Relaxed surfaces of B30PSi4As4 (P-1)

Miller indices refer to the conventional cell with roughly a = 5.3 Å, b = 5.2 Å, c = 30.9 Å, alpha = 86.9°, beta = 86.9°, gamma = 70.9°. A slab's termination, or an adsorbate's site, needn't be the most stable one. Unless it was free, the lattice is the bulk crystal's, which may come from another functional.

A (001) slab (8 As, 60 B, 2 P and 8 Si atoms), relaxed in r2SCAN+rVV10 with the first 52 atoms held:
78
Lattice="5.2465 0 0 1.7307 4.9998 0 0 0 42.5785" pbc="T T F"
B 0.747 0.528 11.335
B 6.229 4.471 11.329
P 3.485 2.498 11.857
Si 5.381 3.412 12.84
Si 1.59 1.588 12.855
Si 5 4.042 15.03
Si 1.946 0.95 15.059
As 6.961 4.985 16.017
B 2.733 1.96 16.643
B 4.23 3.021 16.599
B 4.303 1.366 17.174
B 2.661 3.617 17.176
B 5.265 2.584 18.019
B 4.149 4.157 18.015
B 2.824 0.864 18.09
B 1.74 2.395 18.095
B 4.305 1.378 18.915
B 2.699 3.634 18.916
B 4.252 3.044 19.393
B 2.807 2.008 19.615
As 6.969 4.99 19.994
As 5.213 3.736 20.983
B 2.409 1.72 21.322
B 0.959 0.688 21.586
B 2.51 0.103 22.046
B 0.92 2.352 22.044
B 3.496 1.342 22.83
B 2.411 2.885 22.831
B 5.218 1.142 22.984
B 2.789 4.597 22.984
B 2.55 0.13 23.772
B 0.958 2.381 23.771
B 2.508 1.794 24.228
B 1.055 0.758 24.484
As 5.232 3.747 24.844
As 3.472 2.489 25.824
B 0.671 0.478 26.185
B 6.195 4.442 26.44
B 4.423 1.106 26.896
B 2.499 3.855 26.897
B 1.754 0.094 27.685
B 0.668 1.639 27.685
B 6.292 3.351 27.838
B 5.207 4.894 27.838
B 4.462 1.133 28.622
B 2.537 3.884 28.624
B 0.767 0.548 29.082
B 6.294 4.515 29.347
As 3.49 2.5 29.686
As 1.734 1.245 30.675
B 5.896 4.228 31.053
B 4.451 3.191 31.275
Si 5.269 3.733 6.676
Si 1.459 1.939 7.233
P 3.574 2.557 7.908
B 6.221 4.435 8.439
B 0.73 0.541 8.476
B 4.392 1.145 9.003
B 2.593 3.861 9.009
B 1.762 0.087 9.904
B 0.64 1.65 9.909
B 6.337 3.357 9.898
B 5.217 4.906 9.884
B 4.393 1.144 10.773
B 2.574 3.854 10.781
B 6.005 2.603 31.753
B 4.389 4.854 31.761
B 4.145 0.372 32.565
B 1.719 3.844 32.565
B 4.559 2.083 32.653
B 3.439 3.641 32.661
B 6.065 2.626 33.497
B 4.387 4.864 33.505
B 5.955 4.287 34.014
B 4.465 3.174 34.098
As 1.842 1.313 34.683
Si 4.904 0.673 35.31
Si 3.597 2.519 35.928

A (001) slab (8 As, 60 B, 2 P and 8 Si atoms), relaxed in r2SCAN+rVV10:
78
Lattice="5.2465 0 0 1.7307 4.9998 0 0 0 43.7732" pbc="T T F"
As 1.272 0.914 6.664
B 6.128 4.393 7.472
B 4.693 3.368 7.675
B 6.11 2.557 7.934
B 4.401 4.976 7.936
B 4.157 0.487 8.845
B 1.825 3.804 8.845
B 4.59 2.158 8.938
B 3.53 3.668 8.94
B 6.086 2.641 9.732
B 4.469 4.928 9.732
B 6.023 4.317 10.201
B 4.602 3.304 10.456
As 1.759 1.262 10.815
As 0.004 0.007 11.795
B 4.172 2.994 12.16
B 2.728 1.959 12.394
B 4.279 1.37 12.868
B 2.676 3.623 12.869
B 5.241 2.608 13.687
B 4.157 4.139 13.693
B 2.831 0.847 13.772
B 1.716 2.419 13.768
B 4.32 1.387 14.609
B 2.678 3.637 14.61
B 4.248 3.043 15.14
B 2.75 1.982 15.187
As 0.021 0.019 15.766
Si 5.036 4.052 16.725
Si 1.981 0.959 16.755
Si 1.598 1.588 18.945
Si 5.389 3.412 18.928
P 3.493 2.503 19.928
B 6.231 4.472 20.449
B 0.748 0.529 20.455
B 4.405 1.147 21.003
B 2.574 3.854 21.003
B 1.76 0.084 21.889
B 0.644 1.647 21.889
B 6.333 3.353 21.884
B 5.217 4.916 21.884
B 4.403 1.145 22.77
B 2.572 3.853 22.77
B 0.746 0.527 23.324
B 6.229 4.471 23.318
P 3.484 2.497 23.845
Si 1.589 1.588 24.845
Si 5.379 3.412 24.828
Si 1.942 0.947 27.049
Si 4.996 4.04 27.018
As 6.957 4.981 28.007
B 2.729 1.957 28.633
B 4.227 3.018 28.587
B 4.299 1.362 29.163
B 2.657 3.613 29.165
B 5.261 2.581 30.005
B 4.146 4.153 30.001
B 2.821 0.86 30.08
B 1.737 2.391 30.086
B 4.301 1.377 30.904
B 2.698 3.63 30.905
B 4.25 3.041 31.379
B 2.805 2.006 31.613
As 6.974 4.993 31.978
As 5.218 3.738 32.959
B 2.375 1.695 33.317
B 0.954 0.683 33.572
B 2.508 0.072 34.041
B 0.892 2.359 34.041
B 3.448 1.332 34.833
B 2.387 2.842 34.835
B 5.153 1.196 34.929
B 2.82 4.513 34.928
B 2.576 0.024 35.838
B 0.867 2.443 35.839
B 2.284 1.632 36.098
B 0.849 0.607 36.301
As 5.705 4.086 37.109
